Relaxed structures from a DFT study of interstitial O near the interface of amorphous SiO2 on amorphous InGaZnO4

They can include metastable forms and reference structures, such as a clean host or a free molecule. Learned potentials proposed many of the starting structures, and made any amorphous part.

A periodic cell (Ga20In20O151Si35Zn20, charge -1, net moment 1 μB), relaxed in HSE06:
246
Lattice="11 0 0 0 11 0 0 0 26.3236" pbc="T T T"
Si 9.275 10.047 0.112
O 7.612 10.059 0.119
O 4.64 10.299 0.163
O 6.669 1.867 0.388
Zn 0.576 5.692 0.47
O 1.564 7.461 0.456
O 9.846 0.517 0.564
Zn 8.704 2.108 0.584
O 1.897 2.316 0.591
O 4.536 3.64 0.564
Ga 6.194 0.138 0.714
In 5.258 5.778 0.83
O 1.928 10.27 0.756
O 9.611 5.955 1.057
O 6.657 7.406 1.078
O 9.902 8.99 1.147
In 0.773 0.781 1.547
Zn 2.88 3.524 1.868
In 8.612 7.505 1.881
Ga 1.098 8.624 1.884
O 9.047 3.202 2.124
O 1.088 4.661 2.151
O 6.155 10.82 2.485
O 4.416 5.537 2.67
Zn 4.676 9.474 2.745
Ga 10.667 3.647 2.822
O 2.793 8.537 2.818
O 0.085 7.464 3.063
O 0.674 10.22 3.079
O 0.394 1.989 3.177
O 6.089 2.909 3.159
O 3.65 10.994 3.397
Zn 7.911 2.522 3.512
O 3.358 2.823 3.581
O 8.234 8.545 3.644
Zn 3.743 7.069 3.727
Ga 5.556 4.56 3.758
Zn 0.917 5.87 3.818
Zn 7.495 10.319 3.833
O 7.073 5.637 3.947
In 5.079 1.31 3.984
Ga 2.272 10.045 4.055
O 8.633 0.864 4.225
O 5.214 8.287 4.271
O 10.391 4.53 4.468
In 10.692 0.676 4.683
In 10.067 8.188 4.725
Zn 6.908 7.428 4.839
O 2.48 6.197 4.921
Ga 2.636 2.276 5.139
O 6.272 10.995 5.255
O 1.764 0.661 5.359
In 8.444 4.966 5.386
O 4.85 4.66 5.47
O 7.356 3.166 5.6
O 2.576 9.126 5.621
O 10.535 9.883 5.716
O 8.704 6.983 5.829
O 4.319 1.942 5.947
Zn 5.152 9.432 5.91
O 0.283 7.062 6.102
Ga 3.208 5.011 6.245
In 7.948 1.234 6.347
O 10.151 1.908 6.308
O 1.914 3.618 6.256
Zn 10.924 3.697 6.315
Ga 2 7.587 6.444
Ga 5.674 3.514 6.715
O 6.274 7.988 6.887
In 2.035 10.527 7.201
O 9.502 4.807 7.279
O 3.223 6.485 7.376
Ga 10.065 6.662 7.455
O 4.292 10.173 7.518
O 8.172 10.518 7.507
O 6.178 1.849 7.621
Zn 10.049 9.851 7.592
Ga 4.548 0.993 7.656
O 6.588 4.917 7.678
O 4.027 3.958 7.914
Ga 7.561 8.81 7.903
Zn 5.394 6.627 8.043
O 2.786 1.284 8.193
O 1.685 8.644 8.151
Zn 10.421 1.687 8.321
O 9.269 8.135 8.272
O 8.54 2.237 8.435
O 0.36 10.993 8.414
Ga 2.464 3.057 8.479
Ga 7.984 4.038 8.589
O 0.439 6.161 8.733
O 0.624 3.268 8.762
Ga 6.883 1.464 9.382
In 2.321 7.005 9.369
O 4.412 7.634 9.479
Ga 10.81 4.705 9.627
O 6.877 9.075 9.604
O 5.085 0.695 9.666
In 4.791 9.615 9.676
Zn 4.945 4.185 9.835
O 6.697 3.274 9.932
O 8.975 4.905 9.908
Zn 0.978 9.668 9.953
O 3.219 3.046 10.266
O 6.238 5.948 10.538
O 3.439 5.62 10.568
O 2.905 10.127 10.728
O 7.712 0.69 10.833
O 10.34 10.333 10.814
In 8.39 9.65 10.874
In 3.224 1.129 10.976
O 1.402 8.014 11.084
Ga 7.931 5.791 11.222
O 0.536 4.97 11.31
Ga 4.781 6.729 11.309
O 9.809 2.489 11.43
Zn 2.382 4.289 11.502
O 8.981 7.234 11.664
Ga 10.626 0.877 11.814
In 7.781 2.633 11.796
O 1.331 1.553 11.956
O 4.754 8.463 12.074
O 5.769 2.47 12.349
In 0.157 6.891 12.329
Zn 10.58 3.83 12.613
O 7.686 4.588 12.609
In 2.71 8.905 12.718
O 7.585 9.451 12.78
O 3.654 1.121 13.057
O 4.574 5.674 13.076
O 9.964 0.018 13.375
O 2.456 4.156 13.442
O 2.209 6.846 13.38
Si 5.162 1.52 13.542
Zn 8.524 7.87 13.515
Ga 5.774 9.176 13.527
O 5.962 0.106 13.67
Zn 7.943 0.179 13.662
O 10.296 5.483 13.665
O 10.414 8.361 13.671
O 1.387 10.097 13.777
In 5.996 4.211 13.868
Si 3.128 5.6 13.889
In 1.941 2.042 13.961
O 8.263 2.054 13.996
O 10.89 2.651 14.133
Si 10.843 9.849 14.133
O 6.698 7.766 14.419
O 4.118 9.21 14.533
O 5.173 2.528 14.773
Si 9.5 2.505 14.962
Si 9.791 5.419 15.195
O 8.683 6.605 15.414
O 9.127 3.985 15.522
O 6.37 5.3 15.502
O 3.415 5.621 15.48
Si 7.039 6.713 15.622
O 10.309 9.983 15.676
O 2.163 1.975 15.928
Si 4.09 9.683 16.096
O 9.741 1.502 16.203
O 0.049 5.656 16.163
O 5.386 10.621 16.315
O 2.765 10.484 16.525
O 7.889 10.767 16.579
Si 9.5 10.973 16.663
O 4.404 3.72 17.05
Si 3.605 5.099 17.004
Si 2.49 0.983 17.118
O 6.688 7.368 17.052
O 4.271 8.451 17.111
Si 6.495 0.188 17.322
O 6.306 1.785 17.505
O 2.116 4.932 17.635
Si 0.592 5.458 17.656
O 4.477 6.089 17.946
Si 5.296 7.469 17.875
O 3.778 1.411 18.019
Si 4.936 2.534 17.981
O 1.273 0.94 18.172
O 9.983 10.7 18.17
O 0.541 6.921 18.345
O 10.628 4.456 18.483
O 6.397 10.511 18.789
Si 10.957 0.671 19.028
O 10.085 2.004 19.279
O 5.762 8.022 19.331
O 5.232 3.145 19.453
O 2.564 7.95 19.705
Si 10.337 3.512 19.76
Si 1.078 7.31 19.802
Si 5.825 9.535 19.935
O 0.359 0.017 20.436
O 4.292 9.835 20.366
O 3.041 4.149 20.538
O 0.109 8.408 20.481
O 9.049 4.032 20.608
O 0.609 3.466 20.741
Si 4.606 3.866 20.739
O 1.133 6 20.727
Si 3.293 8.707 20.943
O 5.277 5.315 21.028
Si 1.66 4.567 21.244
Si 0.599 9.705 21.324
O 6.677 9.7 21.287
O 2.144 9.501 21.751
O 4.012 7.577 21.853
O 4.812 2.923 22.029
Si 8.709 3.952 22.186
Si 4.941 6.317 22.257
O 7.384 3.087 22.459
O 6.367 6.932 22.681
O 10.777 9.838 22.681
O 6.03 0.812 22.812
O 1.775 4.638 22.833
O 8.519 5.436 22.828
Si 6.724 10.36 22.782
O 8.824 8.073 22.872
Si 6.004 2.405 22.97
O 9.986 3.336 22.953
O 8.303 10.639 23.058
Si 7.857 6.843 23.254
Si 9.395 9.509 23.39
O 4.266 5.438 23.455
O 6.096 9.425 23.913
Si 2.794 4.968 24.075
O 2.184 6.758 24.16
O 5.731 2.813 24.511
Si 10.434 3.345 24.505
O 2.943 3.356 24.57
O 0.573 2.217 24.713
O 7.716 6.845 24.876
O 9.703 9.548 24.968
O 2.827 0.737 25.073
O 10.769 4.82 25.123
O 2.859 9.014 25.066
Si 2.111 2.197 25.285
O 9.022 3.072 25.305
Si 2.73 7.437 25.574
In 6.201 8.369 25.602
O 2.57 5.483 25.681
In 8.675 5.171 25.774
Si 3.072 10.36 25.908
O 4.358 7.254 25.994
Si 5.851 3.163 26.078
O 6.759 4.518 26.296

A periodic cell (Ga20In20O151Si35Zn20, charge -2), relaxed in HSE06:
246
Lattice="11 0 0 0 11 0 0 0 26.3236" pbc="T T T"
Si 9.248 10.014 0.14
O 7.586 9.992 0.176
O 6.709 1.799 0.344
O 4.506 10.367 0.285
O 1.525 7.437 0.435
Zn 0.563 5.712 0.504
O 9.797 0.481 0.614
Zn 8.69 2.071 0.571
O 1.771 2.33 0.641
O 4.503 3.359 0.631
In 4.932 5.686 0.599
Ga 6.147 0.099 0.692
O 1.809 10.259 0.775
O 6.679 7.256 1.012
O 9.892 8.937 1.146
O 9.589 5.907 1.165
In 0.712 0.79 1.593
Zn 2.851 3.506 1.845
Ga 1.034 8.623 1.822
In 8.538 7.477 1.901
O 9.03 3.189 2.107
O 1.071 4.671 2.18
O 6.115 10.847 2.481
O 4.399 5.536 2.593
Zn 4.587 9.511 2.626
Ga 10.637 3.669 2.817
O 2.735 8.548 2.79
O 0.078 7.483 3.076
O 0.609 10.236 3.125
O 0.359 2.016 3.223
O 6.094 2.93 3.169
O 3.602 10.999 3.414
Zn 7.905 2.514 3.502
O 3.334 2.823 3.574
Zn 3.736 7.072 3.635
Ga 5.556 4.606 3.682
O 8.211 8.565 3.655
Zn 0.913 5.889 3.797
Zn 7.442 10.329 3.82
In 5.042 1.331 3.935
O 7.068 5.676 3.943
Ga 2.232 10.017 4.033
O 8.61 0.857 4.235
O 5.178 8.32 4.202
O 10.356 4.549 4.471
In 10.672 0.67 4.696
In 10.054 8.208 4.718
Zn 6.867 7.462 4.814
O 2.483 6.226 4.894
Ga 2.609 2.278 5.125
O 6.234 0.024 5.247
O 1.739 0.676 5.384
O 4.849 4.681 5.422
In 8.422 4.995 5.381
O 7.354 3.185 5.61
O 2.57 9.136 5.616
O 10.528 9.882 5.748
O 8.697 7.008 5.847
Zn 5.094 9.454 5.841
O 4.306 1.968 5.932
O 0.279 7.07 6.101
O 1.902 3.635 6.248
Ga 3.206 5.021 6.195
In 7.92 1.237 6.331
O 10.131 1.918 6.311
Zn 10.902 3.707 6.281
Ga 1.999 7.588 6.415
Ga 5.664 3.526 6.667
O 6.244 8.007 6.843
In 2.012 10.536 7.192
O 9.485 4.819 7.281
O 3.222 6.486 7.353
Ga 10.049 6.679 7.444
O 4.282 10.184 7.494
O 8.149 10.526 7.505
Ga 4.536 1.005 7.613
O 6.164 1.862 7.609
Zn 10.027 9.865 7.611
O 6.565 4.928 7.667
O 4.021 3.971 7.889
Ga 7.538 8.81 7.867
Zn 5.353 6.634 7.978
O 2.784 1.289 8.192
O 1.687 8.653 8.151
Zn 10.41 1.702 8.309
O 9.245 8.144 8.283
O 0.348 0.004 8.424
O 8.526 2.245 8.433
Ga 2.458 3.068 8.448
Ga 7.975 4.049 8.565
O 0.425 6.178 8.734
O 0.622 3.274 8.758
Ga 6.87 1.475 9.362
In 2.318 7.006 9.351
O 4.413 7.633 9.459
Ga 10.805 4.711 9.614
O 6.861 9.073 9.577
In 4.778 9.62 9.626
O 5.081 0.697 9.656
Zn 4.943 4.196 9.791
O 6.689 3.283 9.922
O 8.972 4.887 9.906
Zn 0.983 9.663 9.942
O 3.219 3.053 10.245
O 6.251 5.951 10.545
O 3.441 5.627 10.555
O 2.909 10.125 10.716
O 7.711 0.696 10.81
In 8.381 9.662 10.828
O 10.341 10.319 10.815
In 3.236 1.132 10.947
O 1.412 8.01 11.083
Ga 7.941 5.783 11.219
O 0.539 4.963 11.302
Ga 4.788 6.732 11.288
O 9.824 2.476 11.432
Zn 2.389 4.289 11.486
O 9.006 7.21 11.664
Ga 10.642 0.864 11.809
In 7.796 2.637 11.768
O 1.346 1.538 11.952
O 4.758 8.455 12.071
O 5.793 2.465 12.343
In 0.17 6.879 12.326
Zn 10.596 3.821 12.612
O 7.71 4.578 12.607
In 2.722 8.901 12.704
O 7.596 9.449 12.743
O 3.673 1.116 13.036
O 4.586 5.664 13.064
O 9.984 0.009 13.375
O 2.468 4.15 13.428
O 2.225 6.84 13.376
Si 5.18 1.513 13.529
Zn 8.54 7.875 13.49
Ga 5.791 9.171 13.509
Zn 7.962 0.178 13.629
O 5.983 0.101 13.663
O 10.339 5.469 13.681
O 10.429 8.353 13.669
O 1.404 10.084 13.78
In 6.009 4.204 13.853
Si 3.144 5.592 13.879
In 1.965 2.034 13.954
O 8.285 2.045 13.993
O 10.912 2.637 14.13
Si 10.859 9.839 14.133
O 6.732 7.769 14.404
O 4.152 9.209 14.532
O 5.182 2.522 14.761
Si 9.523 2.492 14.96
Si 9.818 5.409 15.207
O 8.705 6.593 15.409
O 9.152 3.972 15.523
O 6.387 5.3 15.481
O 3.435 5.609 15.47
Si 7.064 6.709 15.606
O 10.322 9.972 15.674
O 2.19 1.973 15.924
Si 4.132 9.685 16.093
O 9.77 1.49 16.2
O 0.055 5.651 16.198
O 5.426 10.623 16.325
O 2.808 10.491 16.511
O 7.919 10.766 16.617
Si 9.53 10.964 16.674
O 4.436 3.719 17.041
Si 3.629 5.094 16.997
O 6.712 7.365 17.035
Si 2.532 0.984 17.115
O 4.3 8.453 17.11
Si 6.522 0.19 17.349
O 6.334 1.789 17.531
O 2.143 4.929 17.627
Si 0.618 5.452 17.687
O 4.505 6.088 17.932
Si 5.325 7.466 17.869
O 3.811 1.421 18.02
Si 4.965 2.551 17.999
O 1.323 0.909 18.172
O 10.034 10.68 18.171
O 0.571 6.914 18.377
O 10.676 4.438 18.52
O 6.414 10.51 18.812
Si 0.013 0.643 19.035
O 10.156 1.982 19.271
O 5.802 8.01 19.32
O 5.251 3.189 19.458
Si 10.391 3.479 19.792
Si 1.095 7.288 19.849
O 2.589 7.91 19.755
Si 5.848 9.515 19.949
O 4.313 9.808 20.365
O 0.405 10.998 20.445
O 3.055 4.19 20.514
O 0.138 8.403 20.517
O 9.056 3.933 20.598
O 0.643 3.45 20.797
Si 4.612 3.898 20.756
O 1.107 5.974 20.757
Si 3.325 8.685 20.98
O 5.306 5.325 21.093
Si 1.693 4.567 21.302
O 6.701 9.654 21.302
Si 0.64 9.698 21.358
O 2.185 9.504 21.773
O 4.067 7.584 21.889
O 4.798 2.916 22.018
Si 8.704 3.96 22.174
Si 4.969 6.318 22.339
O 7.363 3.138 22.514
O 8.548 5.498 22.642
O 6.063 0.813 22.714
O 10.822 9.854 22.714
O 6.389 6.963 22.763
Si 6.77 10.37 22.774
O 1.877 4.634 22.864
O 8.842 8.113 22.863
Si 5.988 2.395 22.959
O 9.969 3.396 22.996
O 8.353 10.678 23.004
Si 7.919 6.844 23.227
Si 9.419 9.539 23.39
O 4.321 5.447 23.541
O 6.182 9.502 23.975
Si 2.789 5.121 24.206
O 2.175 6.718 24.156
O 5.654 2.693 24.509
Si 10.415 3.394 24.549
O 0.503 2.216 24.741
O 2.818 3.465 24.708
O 7.844 6.791 24.851
O 9.668 9.577 24.977
O 2.745 0.771 25.128
O 2.752 9.035 25.081
O 10.786 4.834 25.203
Si 2.035 2.238 25.338
O 8.989 3.121 25.337
Si 2.73 7.397 25.54
In 6.306 8.273 25.564
In 8.578 5.138 25.93
O 2.983 5.551 25.938
Si 2.977 10.364 25.932
O 4.407 7.473 25.96
Si 5.799 3.056 26.075
O 6.601 4.485 26.231

A periodic cell (Ga20In20O151Si35Zn20, charge +2), relaxed in HSE06:
246
Lattice="11 0 0 0 11 0 0 0 26.3236" pbc="T T T"
Si 9.319 10.072 0.026
O 9.764 0.577 0.123
O 7.635 9.976 0.152
O 6.752 1.902 0.396
Zn 8.85 2.135 0.519
O 4.643 3.767 0.546
O 1.563 7.569 0.551
Ga 6.297 0.163 0.721
O 2.133 2.554 0.691
Zn 0.478 5.894 0.674
O 2.276 10.551 0.815
In 5.418 5.807 0.963
O 9.577 6.098 0.981
O 6.77 7.388 1.031
O 10.007 9.126 1.168
In 8.687 7.646 1.92
Zn 2.958 3.925 2.023
Ga 0.92 8.734 1.992
O 9.057 3.232 2.071
In 1.939 1.046 2.215
O 1.041 4.762 2.201
O 6.029 10.769 2.458
O 4.306 5.415 2.675
Ga 10.67 3.62 2.845
Zn 4.586 9.412 2.801
O 2.682 8.491 2.884
O 10.901 7.495 3.09
O 0.754 10.295 3.1
O 5.981 2.85 3.155
O 0.402 2.006 3.253
Zn 7.855 2.523 3.408
O 3.098 2.552 3.434
O 3.513 10.964 3.393
O 8.147 8.579 3.663
Ga 5.541 4.509 3.812
Zn 3.632 7.004 3.776
O 7.002 5.614 3.902
Zn 7.402 10.328 3.858
In 5.046 1.226 4.034
Zn 0.735 5.918 3.981
O 8.542 0.879 4.198
Ga 2.212 9.909 4.205
O 5.122 8.206 4.271
O 10.309 4.519 4.471
In 10.619 0.651 4.643
In 9.913 8.19 4.819
O 2.391 6.139 4.938
Zn 6.817 7.396 4.863
Ga 2.556 2.219 5.187
O 6.15 10.894 5.258
O 1.722 0.579 5.389
In 8.374 4.948 5.397
O 4.74 4.591 5.46
O 7.262 3.173 5.565
O 2.618 9.028 5.727
O 10.582 9.861 5.701
O 8.56 6.961 5.819
O 4.253 1.903 5.902
Zn 5.043 9.318 5.989
O 0.174 7.013 6.095
O 1.843 3.58 6.232
O 10.089 1.877 6.293
Zn 10.858 3.666 6.342
Ga 3.127 4.988 6.297
In 7.921 1.283 6.353
Ga 1.872 7.546 6.536
Ga 5.619 3.53 6.747
O 6.222 7.955 6.95
O 9.444 4.799 7.277
In 1.989 10.497 7.267
O 2.978 6.393 7.449
O 8.184 10.509 7.381
Ga 10.02 6.625 7.528
O 6.118 1.847 7.604
Zn 10.045 9.845 7.585
O 4.238 10.162 7.567
Ga 4.496 0.98 7.656
O 6.588 4.912 7.666
O 3.971 3.902 7.9
Ga 7.528 8.86 7.86
O 2.733 1.277 8.149
O 9.22 8.139 8.235
O 1.57 8.628 8.191
Zn 10.35 1.666 8.34
O 8.472 2.233 8.434
Zn 5.711 6.633 8.391
O 0.305 10.996 8.448
Ga 2.386 3.023 8.482
Ga 7.954 4.032 8.604
O 0.554 3.262 8.733
O 0.364 6.163 8.794
Ga 6.787 1.498 9.403
In 2.3 6.97 9.407
O 4.361 7.637 9.496
O 6.85 9.148 9.562
O 5.016 0.721 9.676
Ga 10.786 4.678 9.669
In 4.75 9.621 9.705
Zn 4.818 4.09 9.829
O 6.613 3.315 9.93
O 8.952 4.875 9.926
Zn 0.921 9.636 9.992
O 3.119 3.007 10.261
O 6.32 6.147 10.426
O 3.507 5.555 10.572
O 2.862 10.12 10.744
O 7.663 0.735 10.823
In 8.348 9.711 10.855
O 10.31 10.341 10.857
In 3.171 1.113 11.026
O 1.401 7.985 11.099
Ga 7.95 5.831 11.217
O 0.544 4.957 11.331
Ga 4.801 6.731 11.306
O 9.786 2.487 11.451
Zn 2.38 4.28 11.529
O 9.018 7.246 11.671
In 7.758 2.662 11.801
Ga 10.607 0.879 11.86
O 1.302 1.572 12.007
O 4.764 8.477 12.056
In 0.143 6.889 12.349
O 5.752 2.493 12.373
Zn 10.588 3.814 12.623
O 7.623 4.627 12.578
In 2.713 8.893 12.715
O 7.577 9.48 12.761
O 3.64 1.134 13.092
O 4.596 5.703 13.073
O 9.957 0.022 13.431
O 2.211 6.843 13.39
O 2.488 4.158 13.463
Zn 8.531 7.915 13.494
Ga 5.783 9.185 13.508
Si 5.154 1.533 13.562
O 5.956 0.12 13.682
Zn 7.934 0.194 13.692
O 10.262 5.47 13.664
O 10.418 8.36 13.716
O 1.397 10.097 13.761
In 5.991 4.222 13.891
Si 3.148 5.613 13.885
In 1.936 2.059 13.998
O 8.258 2.079 14.014
O 10.889 2.673 14.17
Si 10.866 9.849 14.151
O 6.735 7.788 14.417
O 4.127 9.181 14.513
O 5.165 2.536 14.802
Si 9.493 2.521 14.981
Si 9.774 5.418 15.193
O 6.367 5.33 15.518
O 3.443 5.63 15.482
O 8.701 6.611 15.466
O 9.116 3.993 15.569
Si 7.058 6.737 15.624
O 10.405 10.006 15.721
O 2.102 1.974 15.981
O 0.069 5.619 16.141
Si 4.095 9.66 16.065
O 9.741 1.531 16.241
O 5.393 10.595 16.293
O 2.769 10.466 16.488
O 7.918 10.746 16.481
Si 9.521 10.983 16.638
Si 3.663 5.112 16.991
Si 2.501 0.944 17.109
O 4.431 3.72 17.075
O 6.708 7.403 17.056
O 4.264 8.442 17.102
Si 6.536 0.166 17.244
O 6.348 1.766 17.442
Si 0.671 5.525 17.596
O 2.167 4.958 17.652
Si 4.97 2.484 17.92
Si 5.312 7.487 17.861
O 3.806 1.374 17.983
O 4.515 6.094 17.958
O 1.331 0.841 18.235
O 9.931 10.737 18.184
O 0.597 7.005 18.251
O 10.722 4.559 18.563
O 6.495 10.509 18.725
Si 10.985 0.605 19.027
O 10.222 2.029 19.323
O 5.752 8.051 19.331
O 5.272 3.026 19.44
Si 10.208 3.553 19.641
O 2.635 8.101 19.607
Si 1.194 7.397 19.675
Si 5.898 9.579 19.882
O 4.381 9.953 20.345
O 1.387 5.974 20.465
O 0.203 8.342 20.517
O 0.281 10.979 20.476
O 2.958 3.739 20.551
O 8.961 3.989 20.57
Si 4.595 3.718 20.693
O 4.994 5.278 20.863
Si 3.363 8.831 20.867
O 0.417 3.68 20.974
Si 1.858 4.674 21.195
O 6.768 9.754 21.224
Si 0.631 9.677 21.351
O 2.204 9.575 21.709
O 4.045 7.651 21.761
O 0.066 2.77 21.996
Si 4.981 6.376 22.049
O 4.935 2.921 22.05
Si 8.622 3.961 22.14
O 6.509 6.813 22.25
O 7.504 2.933 22.524
O 10.848 9.753 22.735
O 1.924 4.871 22.757
O 8.575 5.378 22.849
O 8.896 7.992 22.753
Si 6.793 10.288 22.759
O 6.072 0.737 22.927
O 10.191 3.456 22.865
Si 6.053 2.326 23.038
Si 7.839 6.849 23.125
O 8.369 10.567 23.071
O 4.407 5.595 23.374
Si 9.435 9.401 23.387
O 6.194 9.199 23.763
Si 2.972 5.137 23.981
O 5.782 2.856 24.529
O 0.783 2.422 24.73
Si 10.648 3.528 24.686
O 7.563 6.821 24.713
O 2.993 3.73 24.764
O 2.413 6.397 24.809
O 9.64 9.267 24.969
O 3.021 0.979 25.055
O 2.858 9.133 25.081
O 9.149 3.246 25.176
O 10.94 5.015 25.157
Si 2.294 2.4 25.423
In 6.215 8.457 25.638
In 8.666 5.327 25.713
Si 2.786 7.657 25.775
Si 3.23 10.542 25.854
Si 5.949 3.209 26.109
O 4.851 10.361 26.199
O 6.881 4.537 26.316
O 4.331 7.345 26.262

A periodic cell (Ga20In20O151Si35Zn20, charge +1, net moment 1 μB), relaxed in HSE06:
246
Lattice="11 0 0 0 11 0 0 0 26.3236" pbc="T T T"
O 6.838 4.52 0.031
Si 9.325 10.038 0.094
O 4.752 10.241 0.095
O 7.633 9.883 0.186
O 9.754 0.507 0.439
O 6.737 1.824 0.415
Zn 8.857 2.12 0.536
O 1.528 7.423 0.48
O 4.655 3.625 0.606
Zn 0.366 5.775 0.633
Ga 6.303 0.084 0.748
O 2.114 2.361 0.78
In 5.27 5.727 0.841
O 2.123 10.325 0.917
O 9.446 6.054 0.996
O 6.492 7.436 1.077
O 9.99 8.992 1.166
In 8.48 7.62 1.789
Ga 0.946 8.674 1.898
Zn 2.985 3.784 1.963
O 9.075 3.166 2.152
O 1.037 4.662 2.187
In 1.896 0.917 2.29
O 6.059 10.732 2.513
O 4.3 5.341 2.663
Zn 4.637 9.322 2.742
O 2.755 8.391 2.838
Ga 10.696 3.535 2.876
O 0.049 7.43 3.083
O 6.003 2.769 3.229
O 0.747 10.178 3.174
O 0.445 1.951 3.384
Zn 7.862 2.404 3.388
O 3.517 10.863 3.408
O 3.124 2.469 3.466
O 8.148 8.5 3.622
Ga 5.544 4.454 3.781
Zn 3.682 6.921 3.761
O 7.003 5.555 3.921
Zn 0.826 5.838 3.888
Zn 7.422 10.255 3.883
In 5.031 1.146 4.051
Ga 2.252 9.734 4.164
O 8.547 0.809 4.251
O 5.145 8.163 4.306
O 10.365 4.459 4.509
In 10.623 0.561 4.699
In 9.957 8.097 4.713
Zn 6.847 7.344 4.847
O 2.422 6.081 4.952
Ga 2.533 2.147 5.191
In 8.419 4.883 5.334
O 6.184 10.854 5.311
O 1.709 0.515 5.45
O 4.757 4.525 5.455
O 7.281 3.142 5.664
O 2.631 8.958 5.74
O 10.458 9.773 5.713
O 8.594 6.898 5.798
O 4.226 1.818 5.933
Zn 5.063 9.272 6.005
O 0.177 6.973 6.092
O 10.063 1.815 6.344
O 1.857 3.504 6.299
Zn 10.848 3.602 6.349
Ga 3.152 4.93 6.296
In 7.891 1.208 6.363
Ga 1.877 7.468 6.521
Ga 5.652 3.497 6.75
O 6.242 7.938 7.001
O 9.41 4.749 7.288
In 2.005 10.443 7.276
O 2.992 6.336 7.46
Ga 9.982 6.595 7.476
O 8.167 10.523 7.539
Zn 10.029 9.778 7.594
O 4.246 10.13 7.591
Ga 4.488 0.952 7.663
O 6.109 1.817 7.651
O 6.531 4.868 7.766
O 3.975 3.846 7.891
Ga 7.522 8.848 7.935
O 1.567 8.582 8.186
O 2.735 1.215 8.265
O 9.198 8.084 8.26
Zn 10.325 1.605 8.356
Ga 2.357 2.995 8.423
Zn 5.688 6.617 8.39
O 8.457 2.209 8.524
O 0.302 10.938 8.454
Ga 7.965 4.012 8.6
O 0.527 3.215 8.742
O 0.347 6.133 8.761
Ga 6.797 1.47 9.44
In 2.273 6.939 9.393
O 4.338 7.633 9.503
Ga 10.777 4.657 9.646
O 6.84 9.123 9.645
O 5.02 0.694 9.733
In 4.744 9.608 9.729
Zn 4.804 4.081 9.772
O 8.943 4.869 9.934
O 6.58 3.272 10.025
Zn 0.88 9.6 9.972
O 3.088 3.021 10.237
O 6.31 6.159 10.434
O 3.502 5.549 10.561
O 2.833 10.088 10.749
O 7.611 0.736 10.939
In 3.079 1.095 10.892
In 8.32 9.687 10.949
O 10.271 10.333 10.852
O 1.383 7.976 11.089
Ga 7.958 5.881 11.174
O 0.537 4.968 11.309
Ga 4.776 6.749 11.274
O 9.803 2.504 11.436
Zn 2.373 4.281 11.514
O 8.99 7.303 11.674
Ga 10.572 0.872 11.838
In 7.796 2.686 11.809
O 1.274 1.545 11.973
O 4.754 8.479 12.065
In 0.137 6.898 12.341
O 7.665 4.669 12.547
O 5.75 2.62 12.556
Zn 10.601 3.839 12.613
In 2.692 8.907 12.712
O 7.569 9.47 12.879
O 3.617 1.141 13.001
O 4.569 5.726 13.059
O 9.944 0.036 13.423
O 2.475 4.152 13.447
O 2.198 6.848 13.388
Si 5.093 1.459 13.519
Ga 5.761 9.134 13.542
O 10.262 5.495 13.648
Zn 8.538 7.885 13.556
O 5.932 0.12 13.682
O 10.429 8.379 13.698
Zn 7.934 0.193 13.793
In 6.046 4.416 13.827
O 1.39 10.138 13.761
Si 3.12 5.608 13.889
In 1.878 2.012 13.957
O 8.244 2.102 13.997
O 10.877 2.689 14.149
Si 10.857 9.868 14.15
O 6.666 7.698 14.413
O 4.096 9.215 14.511
O 5.169 2.603 14.697
Si 9.482 2.549 14.97
Si 9.804 5.447 15.195
O 8.701 6.641 15.423
O 9.116 4.027 15.531
O 3.466 5.613 15.467
O 6.42 5.273 15.567
Si 7.061 6.714 15.657
O 10.383 10.015 15.707
O 2.284 1.943 15.892
O 0.087 5.674 16.124
Si 4.074 9.655 16.087
O 9.739 1.541 16.197
O 5.385 10.582 16.279
O 7.904 10.782 16.407
Si 9.513 0.004 16.635
O 2.768 10.459 16.558
O 4.418 3.696 17.022
Si 3.63 5.093 16.998
Si 2.505 0.969 17.13
O 6.713 7.379 17.073
O 4.273 8.398 17.056
Si 6.531 0.177 17.224
O 6.298 1.772 17.355
O 2.134 4.945 17.614
Si 0.616 5.504 17.629
O 4.512 6.071 17.945
Si 5.303 7.47 17.875
O 3.79 1.41 18.035
Si 4.97 2.512 17.956
O 1.24 0.957 18.128
O 9.908 10.764 18.166
O 0.582 6.983 18.283
O 10.626 4.532 18.462
O 6.539 10.528 18.699
Si 10.925 0.71 19.01
O 10.092 2.069 19.271
O 5.754 8.093 19.304
O 5.398 3.1 19.401
O 2.596 8.164 19.54
Si 10.373 3.576 19.739
Si 1.187 7.384 19.711
Si 5.884 9.625 19.863
O 4.349 10.036 20.2
O 0.304 0.015 20.4
O 3.175 3.966 20.419
O 1.453 6.03 20.543
O 0.195 8.372 20.516
O 0.697 3.518 20.648
Si 4.76 3.873 20.657
O 9.16 4.122 20.678
O 5.274 5.407 20.79
Si 3.344 8.912 20.772
Si 1.831 4.555 21.055
O 6.7 9.783 21.233
Si 0.624 9.73 21.306
O 4.13 7.776 21.619
O 2.205 9.635 21.656
O 5.069 3.081 22.022
Si 5.062 6.508 21.951
Si 8.868 3.957 22.26
O 6.54 7 22.326
O 7.628 2.971 22.504
O 1.973 4.676 22.657
O 10.827 9.845 22.683
O 6.083 0.834 22.841
Si 6.741 10.36 22.763
O 8.949 8.012 22.854
Si 6.181 2.428 22.985
O 10.212 3.456 23.003
O 8.529 5.39 22.988
O 8.321 10.564 23.089
O 4.348 5.761 23.218
Si 7.874 6.869 23.184
Si 9.453 9.464 23.396
Si 2.858 5.422 23.749
O 6.053 9.374 23.82
O 2.16 6.74 24.342
O 5.902 2.87 24.517
Si 10.549 3.476 24.588
O 3.205 3.153 24.717
O 7.533 6.893 24.782
O 0.678 2.369 24.899
O 9.726 9.422 24.978
O 2.854 0.735 25.147
O 2.868 4.489 25.114
O 2.814 9.101 25.087
O 10.838 4.963 25.195
O 9.099 3.185 25.295
Si 2.155 2.148 25.503
In 8.64 5.257 25.638
Si 2.656 7.59 25.619
In 6.1 8.399 25.569
O 4.194 7.146 26.031
Si 3.144 10.388 25.985
Si 5.963 3.146 26.105
